Relaxed surfaces of Ti3Al5 (Pmmm)

Miller indices refer to the conventional cell with roughly a = 3.9 Å, b = 4.0 Å, c = 8.1 Å. A slab's termination, or an adsorbate's site, needn't be the most stable one. Unless it was free, the lattice is the bulk crystal's, which may come from another functional.

A (001) slab (5 Al and 3 Ti atoms), relaxed in RPBE with the first 4 atoms held:
8
Lattice="3.9475 0 0 0 4.0741 0 0 0 20.8995" pbc="T T F"
Ti 0 0 6.126
Al 1.974 2.037 6.141
Al 0 2.037 8.077
Ti 1.974 0 8.266
Al 0 0 10.22
Al 1.974 2.037 10.232
Ti 1.974 0 12.074
Al 0 2.037 12.356

A (001) slab with H added as an adsorbate (10 Al, 1 H and 6 Ti atoms), relaxed in RPBE with the first 8 atoms held:
17
Lattice="3.9475 4.0741 0 -3.9475 4.0741 0 0 0 20.8995" pbc="T T F"
Al 0 2.037 6.077
Al 0 6.111 6.077
Ti -1.974 4.074 6.361
Ti 1.974 4.074 6.361
Al 0 0 8.211
Al -1.974 2.037 8.211
Al 1.974 2.037 8.211
Al 0 4.074 8.211
Ti -1.972 4.062 10.192
Ti 1.975 4.086 10.192
Al 0.011 2.037 10.298
Al -0.01 6.111 10.336
Ti 0.003 0.104 12.338
Ti 0.003 3.97 12.338
Al -1.863 6.111 12.282
Al 1.864 6.111 12.277
H -0.301 2.037 13.007

A (001) slab with H added as an adsorbate (10 Al, 1 H and 6 Ti atoms), relaxed in RPBE with the first 8 atoms held:
17
Lattice="3.9475 4.0741 0 -3.9475 4.0741 0 0 0 20.8995" pbc="T T F"
Al 0 2.037 6.077
Al 0 6.111 6.077
Ti -1.974 4.074 6.361
Ti 1.974 4.074 6.361
Al 0 0 8.211
Al -1.974 2.037 8.211
Al 1.974 2.037 8.211
Al 0 4.074 8.211
Ti -1.974 4.064 10.148
Ti 1.974 4.089 10.161
Al 0.004 2.033 10.391
Al -0.004 6.107 10.391
Al 1.974 2.208 12.28
Al 1.974 5.973 12.295
Ti -3.704 4.086 12.369
Ti -0.244 4.086 12.369
H -1.974 4.639 13.254

A (001) slab with H added as an adsorbate (10 Al, 1 H and 6 Ti atoms), relaxed in RPBE with the first 8 atoms held:
17
Lattice="3.9475 4.0741 0 -3.9475 4.0741 0 0 0 20.8995" pbc="T T F"
Al 0 2.037 6.077
Al 0 6.111 6.077
Ti -1.974 4.074 6.361
Ti 1.974 4.074 6.361
Al 0 0 8.211
Al -1.974 2.037 8.211
Al 1.974 2.037 8.211
Al 0 4.074 8.211
Ti -1.974 4.069 10.175
Ti 1.974 4.079 10.175
Al -0.026 2.037 10.362
Al 0.026 6.111 10.362
Al 1.974 2.037 12.122
Ti 0 0 12.295
Al -1.974 2.037 12.313
Ti 0 4.074 12.295
H 1.974 2.037 13.782

A (112) slab (20 Al and 12 Ti atoms), relaxed in RPBE:
32
Lattice="5.6728 0 0 -0.179 9.9498 0 0 0 21.828" pbc="T T F"
Al 0.107 1.75 7.282
Al 2.963 1.716 7.266
Al 2.841 6.76 7.333
Al 4.255 9.202 7.276
Al 1.422 4.247 7.364
Ti 4.306 4.165 7.508
Ti -0.01 6.705 7.465
Ti 1.378 9.265 7.596
Al 3.027 0.146 9.716
Al 0.146 0.166 9.742
Ti 1.558 2.54 9.739
Al 0.095 5.099 9.749
Ti 2.925 5.091 9.734
Al 1.485 7.531 9.712
Al 4.389 2.639 9.771
Ti 4.334 7.678 9.814
Ti 4.444 0.912 12.014
Al 1.619 1.06 12.116
Ti 0.18 3.5 12.094
Al 3.01 3.491 12.079
Al 4.389 5.952 12.057
Ti 1.547 6.051 12.089
Al 0.077 8.445 12.112
Al 2.959 8.425 12.086
Ti 1.547 9.275 14.232
Ti 4.472 4.425 14.32
Ti 3.114 1.886 14.363
Al 0.264 1.83 14.495
Al 1.683 4.343 14.464
Al 2.998 6.841 14.546
Al 0.142 6.874 14.562
Al 4.344 9.338 14.552

A (112) slab with H added as an adsorbate (20 Al, 1 H and 12 Ti atoms), relaxed in RPBE with the first 16 atoms held:
33
Lattice="5.6728 0 0 -0.179 9.9498 0 0 0 21.828" pbc="T T F"
Al 0.107 1.75 6.032
Al 2.963 1.716 6.016
Al 4.255 9.202 6.026
Al 1.422 4.247 6.114
Al 2.841 6.76 6.083
Ti -0.01 6.705 6.215
Ti 4.306 4.165 6.258
Ti 1.378 9.265 6.346
Al 3.027 0.146 8.466
Al 0.146 0.166 8.492
Ti 1.558 2.54 8.489
Al 4.389 2.639 8.521
Al 0.095 5.099 8.499
Ti 2.925 5.091 8.484
Al 1.485 7.531 8.462
Ti 4.334 7.678 8.564
Ti 4.462 0.913 10.77
Al 3.012 3.499 10.831
Al 4.38 5.948 10.804
Ti 1.537 6.054 10.842
Al 2.961 8.426 10.838
Al 1.64 1.051 10.85
Ti 0.182 3.497 10.851
Al 0.074 8.448 10.865
Ti 1.548 9.268 12.985
Ti 3.118 1.907 13.099
Ti 4.48 4.431 13.102
Al 0.297 1.818 13.201
Al 1.675 4.348 13.204
Al 2.995 6.843 13.304
Al 0.143 6.883 13.318
Al 4.333 9.345 13.309
H 4.479 2.781 14.127

A (112) slab with H added as an adsorbate (20 Al, 1 H and 12 Ti atoms), relaxed in RPBE with the first 16 atoms held:
33
Lattice="5.6728 0 0 -0.179 9.9498 0 0 0 21.828" pbc="T T F"
Al 0.107 1.75 6.032
Al 2.963 1.716 6.016
Al 4.255 9.202 6.026
Al 1.422 4.247 6.114
Al 2.841 6.76 6.083
Ti -0.01 6.705 6.215
Ti 4.306 4.165 6.258
Ti 1.378 9.265 6.346
Al 3.027 0.146 8.466
Al 0.146 0.166 8.492
Ti 1.558 2.54 8.489
Al 4.389 2.639 8.521
Al 0.095 5.099 8.499
Ti 2.925 5.091 8.484
Al 1.485 7.531 8.462
Ti 4.334 7.678 8.564
Ti 4.46 0.901 10.779
Al 1.627 1.054 10.837
Al 3.019 3.493 10.831
Ti 1.544 6.048 10.841
Al 4.389 5.95 10.808
Al 2.952 8.426 10.835
Ti 0.197 3.496 10.858
Al 0.073 8.441 10.854
Ti 1.52 9.291 12.979
Ti 3.073 1.876 13.103
Ti 4.467 4.443 13.088
Al 0.158 1.89 13.229
Al 1.676 4.356 13.219
Al 0.131 6.879 13.314
Al 2.983 6.857 13.299
Al 4.32 9.336 13.289
H 1.637 0.973 14.033

A (112) slab with H added as an adsorbate (20 Al, 1 H and 12 Ti atoms), relaxed in RPBE with the first 16 atoms held:
33
Lattice="5.6728 0 0 -0.179 9.9498 0 0 0 21.828" pbc="T T F"
Al 0.107 1.75 6.032
Al 2.963 1.716 6.016
Al 4.255 9.202 6.026
Al 1.422 4.247 6.114
Al 2.841 6.76 6.083
Ti -0.01 6.705 6.215
Ti 4.306 4.165 6.258
Ti 1.378 9.265 6.346
Al 3.027 0.146 8.466
Al 0.146 0.166 8.492
Ti 1.558 2.54 8.489
Al 4.389 2.639 8.521
Al 0.095 5.099 8.499
Ti 2.925 5.091 8.484
Al 1.485 7.531 8.462
Ti 4.334 7.678 8.564
Ti 4.452 0.917 10.765
Al 3.028 3.488 10.828
Al 4.379 5.955 10.81
Al 2.957 8.43 10.837
Al 0.079 8.464 10.835
Al 1.625 1.063 10.861
Ti 0.195 3.503 10.864
Ti 1.539 6.055 10.857
Ti 1.525 9.271 12.977
Ti 3.125 1.88 13.108
Ti 4.497 4.478 13.103
Al 0.272 1.821 13.232
Al 1.685 4.308 13.191
Al 0.11 6.927 13.272
Al 2.959 6.851 13.276
Al 4.32 9.347 13.313
H 0.254 5.192 14.184

A (001) slab (10 Al and 6 Ti atoms), relaxed in r2SCAN with the first 8 atoms held:
16
Lattice="3.9006 0 0 0 4.0201 0 0 0 28.8987" pbc="T T F"
Ti 0 0 6.104
Al 1.95 2.01 6.141
Al 0 2.01 8.024
Ti 1.95 0 8.224
Al 0 0 10.139
Al 1.95 2.01 10.139
Ti 1.95 0 12.036
Al 0 2.01 12.221
Ti 0 0 14.179
Al 1.95 2.01 14.182
Al 0 2.01 16.144
Ti 1.95 0 16.32
Al 0 0 18.228
Al 1.95 2.01 18.242
Ti 1.95 0 20.056
Al 0 2.01 20.319

A (001) slab with F added as an adsorbate (40 Al, 1 F and 24 Ti atoms), relaxed in r2SCAN with the first 32 atoms held:
65
Lattice="0 8.0401 0 -7.8012 -4.0201 0 0 0 28.8987" pbc="T T F"
Al -3.901 -2.01 6.084
Al -3.901 2.01 6.084
Al 0 2.01 6.084
Al 0 6.03 6.084
Ti -5.851 0 6.345
Ti -1.95 0 6.345
Ti -5.851 4.02 6.345
Ti -1.95 4.02 6.345
Al -5.851 -2.01 8.16
Al -3.901 0 8.173
Al 0 0 8.173
Al -5.851 2.01 8.16
Al -1.95 2.01 8.16
Al -3.901 4.02 8.173
Al 0 4.02 8.173
Al -1.95 6.03 8.16
Ti -5.851 0 10.079
Ti -1.95 0 10.079
Ti -5.851 4.02 10.079
Ti -1.95 4.02 10.079
Al -3.901 -2.01 10.264
Al -3.901 2.01 10.264
Al 0 2.01 10.264
Al 0 6.03 10.264
Al -5.851 -2.01 12.221
Ti -3.901 0 12.221
Ti 0 0 12.221
Al -5.851 2.01 12.221
Al -1.95 2.01 12.221
Ti -3.901 4.02 12.221
Ti 0 4.02 12.221
Al -1.95 6.03 12.221
Al -3.901 2.011 14.186
Al 0 2.01 14.183
Al -3.901 6.029 14.186
Al 0 6.03 14.183
Ti -5.848 0 14.359
Ti -1.953 0 14.359
Ti -5.842 4.02 14.359
Ti -1.959 4.02 14.359
Al -5.85 -2.016 16.27
Al -7.793 0 16.256
Al -3.901 0 16.272
Al -0.008 0 16.256
Al -5.85 2.016 16.27
Al -1.952 2.016 16.27
Al -3.901 4.02 16.291
Al -1.952 6.024 16.27
Ti -5.846 0 18.178
Ti -1.955 0 18.178
Ti -5.883 4.02 18.176
Ti -1.919 4.02 18.176
Al -3.901 2.032 18.409
Al 0 2.01 18.365
Al -3.901 6.008 18.409
Al 0 6.03 18.365
Al -5.863 -2 20.239
Al -5.863 2 20.239
Al -1.938 2 20.239
Al -1.938 6.04 20.239
Ti -7.787 0 20.311
Ti -3.901 0 20.308
Ti -0.015 0 20.312
Ti -3.901 4.02 20.6
F -3.9 4.02 22.38

A (001) slab with F added as an adsorbate (40 Al, 1 F and 24 Ti atoms), relaxed in r2SCAN with the first 32 atoms held:
65
Lattice="0 8.0401 0 -7.8012 -4.0201 0 0 0 28.8987" pbc="T T F"
Al -3.901 -2.01 6.084
Al -3.901 2.01 6.084
Al 0 2.01 6.084
Al 0 6.03 6.084
Ti -5.851 0 6.345
Ti -1.95 0 6.345
Ti -5.851 4.02 6.345
Ti -1.95 4.02 6.345
Al -5.851 -2.01 8.16
Al -3.901 0 8.173
Al 0 0 8.173
Al -5.851 2.01 8.16
Al -1.95 2.01 8.16
Al -3.901 4.02 8.173
Al 0 4.02 8.173
Al -1.95 6.03 8.16
Ti -5.851 0 10.079
Ti -1.95 0 10.079
Ti -5.851 4.02 10.079
Ti -1.95 4.02 10.079
Al -3.901 -2.01 10.264
Al -3.901 2.01 10.264
Al 0 2.01 10.264
Al 0 6.03 10.264
Al -5.851 -2.01 12.221
Ti -3.901 0 12.221
Ti 0 0 12.221
Al -5.851 2.01 12.221
Al -1.95 2.01 12.221
Ti -3.901 4.02 12.221
Ti 0 4.02 12.221
Al -1.95 6.03 12.221
Al -3.901 -2.009 14.183
Al -3.899 2.01 14.184
Al -0.002 2.009 14.185
Al 0 6.031 14.182
Ti -5.85 -0.005 14.355
Ti -1.955 -0.003 14.363
Ti -5.851 4.022 14.361
Ti -1.951 4.026 14.366
Al -5.849 -2.007 16.266
Al -3.901 0.002 16.27
Al -5.855 2.003 16.261
Al -1.951 2.01 16.272
Al -7.799 4.019 16.264
Al -3.9 4.018 16.27
Al -0.007 4.022 16.263
Al -1.955 6.035 16.277
Ti -5.86 0.006 18.159
Ti -1.942 -0.014 18.205
Ti -5.846 4.005 18.173
Ti -1.964 4.035 18.204
Al -7.8 -1.998 18.354
Al -3.902 -1.995 18.407
Al -7.788 2.01 18.361
Al -3.901 1.99 18.37
Al -5.865 -1.992 20.215
Al -1.932 2.024 20.242
Al -5.854 1.978 20.265
Ti -3.957 3.959 20.277
Ti -0.015 4.022 20.293
Ti -7.728 4.054 20.282
Al -1.897 6.052 20.29
Ti -3.849 -0.014 20.395
F -2.831 -1.146 21.703

A (112) slab (20 Al and 12 Ti atoms), relaxed in r2SCAN:
32
Lattice="5.6014 0 0 -0.1689 9.8285 0 0 0 21.742" pbc="T T F"
Al 0.097 1.732 7.293
Al 2.919 1.706 7.282
Al 2.807 6.686 7.343
Al 4.199 9.102 7.288
Al 1.403 4.194 7.368
Ti 4.251 4.125 7.504
Ti -0.006 6.625 7.456
Ti 1.359 9.155 7.595
Al 2.983 0.149 9.687
Al 0.135 0.171 9.718
Ti 1.533 2.513 9.708
Al 4.326 2.608 9.74
Al 0.091 5.042 9.723
Ti 2.884 5.035 9.706
Al 1.465 7.445 9.687
Ti 4.279 7.589 9.782
Ti 4.376 0.905 11.96
Ti 0.17 3.459 12.036
Al 2.963 3.452 12.019
Al 4.329 5.886 12.002
Ti 1.521 5.981 12.034
Al 2.919 8.324 12.024
Al 1.589 1.049 12.055
Al 0.071 8.345 12.055
Ti 1.526 9.167 14.146
Ti 4.405 4.369 14.238
Ti 3.061 1.869 14.286
Al 0.247 1.809 14.399
Al 1.651 4.3 14.374
Al 2.957 6.763 14.449
Al 0.135 6.788 14.46
Al 4.287 9.221 14.454

A (112) slab with F added as an adsorbate (40 Al, 1 F and 24 Ti atoms), relaxed in r2SCAN with the first 32 atoms held:
65
Lattice="-11.2028 0 0 -5.4325 -9.8285 0 0 0 21.742" pbc="T T F"
Al -13.716 -8.123 6.032
Al -10.937 -8.097 6.043
Al -8.115 -8.123 6.032
Al -5.335 -8.097 6.043
Al -6.835 -0.727 6.038
Al -1.233 -0.727 6.038
Al -9.631 -5.635 6.118
Al -4.03 -5.635 6.118
Al -8.227 -3.143 6.093
Al -2.626 -3.143 6.093
Ti -11.04 -3.203 6.206
Ti -5.439 -3.203 6.206
Ti -12.384 -5.703 6.254
Ti -6.783 -5.703 6.254
Ti -9.675 -0.673 6.345
Ti -4.074 -0.673 6.345
Al -13.652 -9.679 8.437
Al -8.051 -9.679 8.437
Al -9.569 -2.383 8.437
Al -3.968 -2.383 8.437
Al -16.5 -9.658 8.468
Al -10.899 -9.658 8.468
Ti -15.102 -7.316 8.458
Ti -9.501 -7.316 8.458
Al -12.309 -7.22 8.49
Al -6.707 -7.22 8.49
Ti -13.752 -4.793 8.456
Al -10.943 -4.786 8.473
Ti -8.15 -4.793 8.456
Al -5.341 -4.786 8.473
Ti -12.356 -2.239 8.532
Ti -6.755 -2.239 8.532
Ti -12.251 -8.928 10.701
Ti -6.651 -8.919 10.744
Al -12.313 -3.943 10.744
Al -15.031 -8.793 10.777
Al -9.443 -8.778 10.811
Al -13.675 -6.379 10.76
Ti -10.861 -6.37 10.78
Al -8.07 -6.36 10.785
Ti -5.266 -6.374 10.821
Al -6.711 -3.954 10.756
Ti -3.916 -3.851 10.784
Ti -9.521 -3.839 10.77
Al -10.969 -1.481 10.802
Al -8.113 -1.505 10.773
Al -5.363 -1.485 10.805
Al -2.517 -1.506 10.777
Ti -9.513 -0.662 12.893
Ti -3.912 -0.663 12.904
Ti -13.58 -7.961 13.011
Ti -8.009 -7.926 13.038
Ti -12.229 -5.458 12.978
Al -5.125 -8.068 13.114
Al -10.793 -8.01 13.14
Al -9.419 -5.505 13.079
Al -3.763 -5.536 13.104
Ti -6.639 -5.445 13.062
Al -8.082 -3.06 13.196
Al -2.483 -3.072 13.199
Al -10.904 -3.043 13.203
Al -5.299 -3.037 13.208
Al -6.748 -0.604 13.202
Al -1.159 -0.63 13.195
F -6.527 -7.165 14.268

A (112) slab with F added as an adsorbate (40 Al, 1 F and 24 Ti atoms), relaxed in r2SCAN with the first 32 atoms held:
65
Lattice="-11.2028 0 0 -5.4325 -9.8285 0 0 0 21.742" pbc="T T F"
Al -13.716 -8.123 6.032
Al -10.937 -8.097 6.043
Al -8.115 -8.123 6.032
Al -5.335 -8.097 6.043
Al -6.835 -0.727 6.038
Al -1.233 -0.727 6.038
Al -9.631 -5.635 6.118
Al -4.03 -5.635 6.118
Al -8.227 -3.143 6.093
Al -2.626 -3.143 6.093
Ti -11.04 -3.203 6.206
Ti -5.439 -3.203 6.206
Ti -12.384 -5.703 6.254
Ti -6.783 -5.703 6.254
Ti -9.675 -0.673 6.345
Ti -4.074 -0.673 6.345
Al -13.652 -9.679 8.437
Al -8.051 -9.679 8.437
Al -9.569 -2.383 8.437
Al -3.968 -2.383 8.437
Al -16.5 -9.658 8.468
Al -10.899 -9.658 8.468
Ti -15.102 -7.316 8.458
Ti -9.501 -7.316 8.458
Al -12.309 -7.22 8.49
Al -6.707 -7.22 8.49
Ti -13.752 -4.793 8.456
Al -10.943 -4.786 8.473
Ti -8.15 -4.793 8.456
Al -5.341 -4.786 8.473
Ti -12.356 -2.239 8.532
Ti -6.755 -2.239 8.532
Ti -12.254 -8.923 10.7
Ti -6.637 -8.927 10.726
Al -6.709 -3.944 10.748
Al -15.04 -8.785 10.789
Al -9.444 -8.778 10.8
Al -13.67 -6.375 10.768
Ti -10.868 -6.367 10.79
Al -8.069 -6.373 10.774
Ti -5.242 -6.381 10.81
Al -12.311 -3.944 10.751
Ti -9.519 -3.846 10.784
Ti -3.918 -3.842 10.777
Al -10.963 -1.485 10.81
Al -8.122 -1.503 10.77
Al -5.366 -1.483 10.79
Al -2.511 -1.502 10.777
Ti -9.493 -0.658 12.913
Ti -3.938 -0.664 12.884
Ti -13.583 -7.968 13.029
Ti -8.01 -7.959 13.038
Ti -12.247 -5.462 12.996
Ti -6.646 -5.428 13.009
Al -10.81 -8.021 13.146
Al -9.408 -5.516 13.129
Al -3.802 -5.48 13.112
Al -5.355 -7.876 13.181
Al -8.09 -3.051 13.193
Al -2.491 -3.06 13.2
Al -10.913 -3.027 13.202
Al -5.307 -3.03 13.207
Al -6.736 -0.614 13.158
Al -1.206 -0.616 13.19
F -15.179 -8.728 14.167

A (112) slab with F added as an adsorbate (40 Al, 1 F and 24 Ti atoms), relaxed in r2SCAN with the first 32 atoms held:
65
Lattice="-11.2028 0 0 -5.4325 -9.8285 0 0 0 21.742" pbc="T T F"
Al -13.716 -8.123 6.032
Al -10.937 -8.097 6.043
Al -8.115 -8.123 6.032
Al -5.335 -8.097 6.043
Al -6.835 -0.727 6.038
Al -1.233 -0.727 6.038
Al -9.631 -5.635 6.118
Al -4.03 -5.635 6.118
Al -8.227 -3.143 6.093
Al -2.626 -3.143 6.093
Ti -11.04 -3.203 6.206
Ti -5.439 -3.203 6.206
Ti -12.384 -5.703 6.254
Ti -6.783 -5.703 6.254
Ti -9.675 -0.673 6.345
Ti -4.074 -0.673 6.345
Al -13.652 -9.679 8.437
Al -8.051 -9.679 8.437
Al -9.569 -2.383 8.437
Al -3.968 -2.383 8.437
Al -16.5 -9.658 8.468
Al -10.899 -9.658 8.468
Ti -15.102 -7.316 8.458
Ti -9.501 -7.316 8.458
Al -12.309 -7.22 8.49
Al -6.707 -7.22 8.49
Ti -13.752 -4.793 8.456
Al -10.943 -4.786 8.473
Ti -8.15 -4.793 8.456
Al -5.341 -4.786 8.473
Ti -12.356 -2.239 8.532
Ti -6.755 -2.239 8.532
Ti -12.248 -8.927 10.715
Ti -6.656 -8.919 10.705
Al -6.717 -3.934 10.748
Al -15.041 -8.766 10.84
Al -9.442 -8.783 10.789
Al -13.691 -6.387 10.799
Ti -10.875 -6.373 10.79
Al -8.087 -6.37 10.772
Ti -5.296 -6.354 10.757
Al -12.312 -3.949 10.75
Ti -9.525 -3.841 10.784
Ti -3.911 -3.847 10.765
Al -10.964 -1.479 10.808
Al -8.124 -1.495 10.768
Al -5.361 -1.483 10.789
Al -2.509 -1.506 10.771
Ti -9.504 -0.658 12.906
Ti -3.902 -0.672 12.883
Ti -7.971 -7.958 13.037
Ti -12.257 -5.455 12.987
Ti -6.645 -5.45 12.985
Al -10.732 -8.057 13.087
Al -5.224 -7.983 13.119
Al -9.406 -5.524 13.139
Al -3.833 -5.497 13.082
Al -6.715 -0.644 13.135
Al -8.087 -3.06 13.211
Al -5.296 -3.052 13.211
Al -2.481 -3.067 13.199
Al -10.903 -3.041 13.226
Al -1.14 -0.598 13.209
Ti -13.575 -7.951 13.364
F -13.394 -7.987 15.14
